Relaxed structures: Fm-3m ZrC(100) on Fm-3m BaSe(100)

2 cells of ZrC(100) on 1 of BaSe(100), with [010] along [011]; the film is strained by −0.7% and −0.7% in the plane and +0.4% along its normal. The learned potential PET-MAD placed the film on the substrate, for up to three pairs of terminations. DFT then relaxed up to 6 Å on each side of the interface, with the rest of the substrate held and the rest of the film rigid, and the same atoms of each slab alone.

The interface (6 Ba, 10 C, 6 Se and 10 Zr atoms), relaxed in r2SCAN+rVV10:
32
Lattice="4.6734 0 0 0 4.6734 0 0 0 43.2" pbc="T T F"
Se 0.002 0.005 7.149
Ba 2.339 2.341 7.172
Ba 0.003 0.005 10.401
Se 2.338 2.343 10.407
Se 0 0 13.722
Ba 2.337 2.337 13.722
Ba 0 0 17.027
Se 2.337 2.337 17.027
Se 0.001 0.004 20.332
Ba 2.338 2.341 20.324
Se 2.352 2.352 23.542
Ba 0.006 0.008 23.558
C 0.048 2.38 26.65
Zr 2.386 2.378 26.582
C 2.389 0.04 26.65
Zr 0.049 0.042 26.818
C 0.051 0.043 28.99
Zr 2.388 0.043 29.02
Zr 0.051 2.379 29.021
C 2.387 2.379 28.99
Zr 0.05 0.043 31.364
C 2.387 0.043 31.364
C 0.05 2.38 31.364
Zr 2.387 2.38 31.364
C 0.047 0.042 33.728
Zr 2.386 0.045 33.691
Zr 0.049 2.381 33.691
C 2.384 2.379 33.728
Zr 0.047 0.042 35.993
Zr 2.384 2.379 35.993
C 2.387 0.041 36.068
C 0.051 2.378 36.068

The strained slab of Fm-3m ZrC(100) alone (10 C and 10 Zr atoms), relaxed in r2SCAN+rVV10:
20
Lattice="4.6734 0 0 0 4.6734 0 0 0 23.04" pbc="T T F"
C 2.393 0.046 6.829
C 0.057 2.383 6.829
Zr 0.055 0.047 6.888
Zr 2.392 2.383 6.888
C 0.055 0.047 9.141
C 2.392 2.384 9.141
Zr 2.392 0.047 9.18
Zr 0.055 2.384 9.18
Zr 0.055 0.047 11.52
C 2.392 0.047 11.52
C 0.055 2.384 11.52
Zr 2.392 2.384 11.52
Zr 2.391 0.049 13.847
Zr 0.054 2.385 13.847
C 0.052 0.046 13.884
C 2.389 2.383 13.884
Zr 0.053 0.046 16.148
Zr 2.389 2.383 16.148
C 2.393 0.045 16.224
C 0.056 2.382 16.224
